Relaxed surfaces of Hf2Co3Ga (P63/mmc)

Miller indices refer to the conventional cell with roughly a = 5.0 Å, c = 7.7 Å. A slab's termination, or an adsorbate's site, needn't be the most stable one. Unless it was free, the lattice is the bulk crystal's, which may come from another functional.

A (10-12) slab with H added as an adsorbate (Co18Ga6HHf12), relaxed in RPBE with the first 21 atoms held:
37
Lattice="5.0841 0 0 0 11.7592 0 0 0 23.4853" pbc="T T F"
Hf 0 3.043 6.54
Co 1.255 0.009 6.994
Co 3.829 0.009 6.994
Hf 2.542 9.242 7.167
Co 0 5.435 7.348
Ga 0 7.774 7.311
Ga 2.542 1.996 7.466
Hf 2.542 6.103 8.039
Co 0 10.085 7.99
Co 1.232 3.682 8.603
Co 3.852 3.682 8.603
Hf 0 1.152 8.918
Hf 2.542 11.252 9.245
Co 1.314 8.429 9.434
Co 3.77 8.429 9.434
Hf 0 5.894 9.834
Co 2.542 2.046 10.114
Ga 2.542 4.45 10.493
Ga 0 10.33 10.493
Co 2.542 6.855 10.872
Hf 0 3.007 11.152
Co 1.323 0.468 11.514
Co 3.761 0.468 11.514
Hf 2.542 9.406 11.732
Hf 0 7.759 12.056
Co 1.223 5.229 12.383
Co 3.861 5.229 12.383
Hf 2.542 2.906 13.02
Co 0 10.591 12.99
Ga 2.542 6.915 13.513
Ga 0 1.173 13.585
Co 0 3.503 13.794
Hf 2.542 11.454 13.776
Co 1.258 8.912 13.981
Co 3.826 8.912 13.981
Hf 0 5.917 14.471
H 0 4.085 15.337

A (10-12) slab with H added as an adsorbate (Co18Ga6HHf12), relaxed in RPBE with the first 21 atoms held:
37
Lattice="5.0841 0 0 0 11.7592 0 0 0 23.4853" pbc="T T F"
Hf 0 3.043 6.54
Co 1.255 0.009 6.994
Co 3.829 0.009 6.994
Hf 2.542 9.242 7.167
Co 0 5.435 7.348
Ga 0 7.774 7.311
Ga 2.542 1.996 7.466
Hf 2.542 6.103 8.039
Co 0 10.085 7.99
Co 1.232 3.682 8.603
Co 3.852 3.682 8.603
Hf 0 1.152 8.918
Hf 2.542 11.252 9.245
Co 1.314 8.429 9.434
Co 3.77 8.429 9.434
Hf 0 5.894 9.834
Co 2.542 2.046 10.114
Ga 2.542 4.45 10.493
Ga 0 10.33 10.493
Co 2.542 6.855 10.872
Hf 0 3.007 11.152
Co 1.309 0.46 11.559
Co 3.775 0.46 11.559
Hf 2.542 9.41 11.721
Hf 0 7.751 12.076
Co 1.23 5.225 12.376
Co 3.854 5.225 12.376
Hf 2.542 2.819 12.959
Co 0 10.607 13.037
Ga 2.542 6.881 13.524
Co 0 3.498 13.644
Ga 0 1.173 13.66
Hf 2.542 11.435 13.791
Co 1.292 8.863 14.004
Co 3.792 8.863 14.004
Hf 0 5.864 14.454
H 0 9.837 14.565

A (10-12) slab with O added as an adsorbate (Co18Ga6Hf12O), relaxed in RPBE with the first 21 atoms held:
37
Lattice="5.0841 0 0 0 11.7592 0 0 0 23.4853" pbc="T T F"
Hf 0 3.043 6.54
Co 1.255 0.009 6.994
Co 3.829 0.009 6.994
Hf 2.542 9.242 7.167
Co 0 5.435 7.348
Ga 0 7.774 7.311
Ga 2.542 1.996 7.466
Hf 2.542 6.103 8.039
Co 0 10.085 7.99
Co 1.232 3.682 8.603
Co 3.852 3.682 8.603
Hf 0 1.152 8.918
Hf 2.542 11.252 9.245
Co 1.314 8.429 9.434
Co 3.77 8.429 9.434
Hf 0 5.894 9.834
Co 2.542 2.046 10.114
Ga 2.542 4.45 10.493
Ga 0 10.33 10.493
Co 2.542 6.855 10.872
Hf 0 3.007 11.152
Co 1.342 0.453 11.471
Co 3.742 0.453 11.471
Hf 2.542 9.441 11.754
Hf 0 7.776 12.046
Co 1.23 5.281 12.37
Co 3.854 5.28 12.37
Co 0 10.576 13.006
Hf 2.542 2.831 13.254
Ga 0.001 1.159 13.436
Ga 2.542 6.946 13.518
Co 0.001 3.532 13.55
Hf 2.543 11.456 13.898
Co 1.237 8.89 14.023
Co 3.85 8.887 14.023
Hf 5.083 5.937 14.441
O 2.544 1.469 14.758

A (10-12) slab with O added as an adsorbate (Co18Ga6Hf12O), relaxed in RPBE with the first 21 atoms held:
37
Lattice="5.0841 0 0 0 11.7592 0 0 0 23.4853" pbc="T T F"
Hf 0 3.043 6.54
Co 1.255 0.009 6.994
Co 3.829 0.009 6.994
Hf 2.542 9.242 7.167
Co 0 5.435 7.348
Ga 0 7.774 7.311
Ga 2.542 1.996 7.466
Hf 2.542 6.103 8.039
Co 0 10.085 7.99
Co 1.232 3.682 8.603
Co 3.852 3.682 8.603
Hf 0 1.152 8.918
Hf 2.542 11.252 9.245
Co 1.314 8.429 9.434
Co 3.77 8.429 9.434
Hf 0 5.894 9.834
Co 2.542 2.046 10.114
Ga 2.542 4.45 10.493
Ga 0 10.33 10.493
Co 2.542 6.855 10.872
Hf 0 3.007 11.152
Co 3.751 0.448 11.455
Co 1.31 0.481 11.455
Hf 2.559 9.417 11.734
Hf 0.026 7.761 12.101
Co 1.209 5.308 12.3
Co 3.866 5.259 12.366
Co 0.033 10.616 12.992
Ga 5.04 1.187 13.523
Ga 2.653 6.973 13.485
Hf 2.455 3.314 13.586
Co 4.992 3.521 13.674
Hf 2.511 11.524 13.714
Co 1.289 8.919 13.998
Co 3.846 8.988 13.996
Hf 0.323 5.786 14.567
O 1.365 4.146 15.131
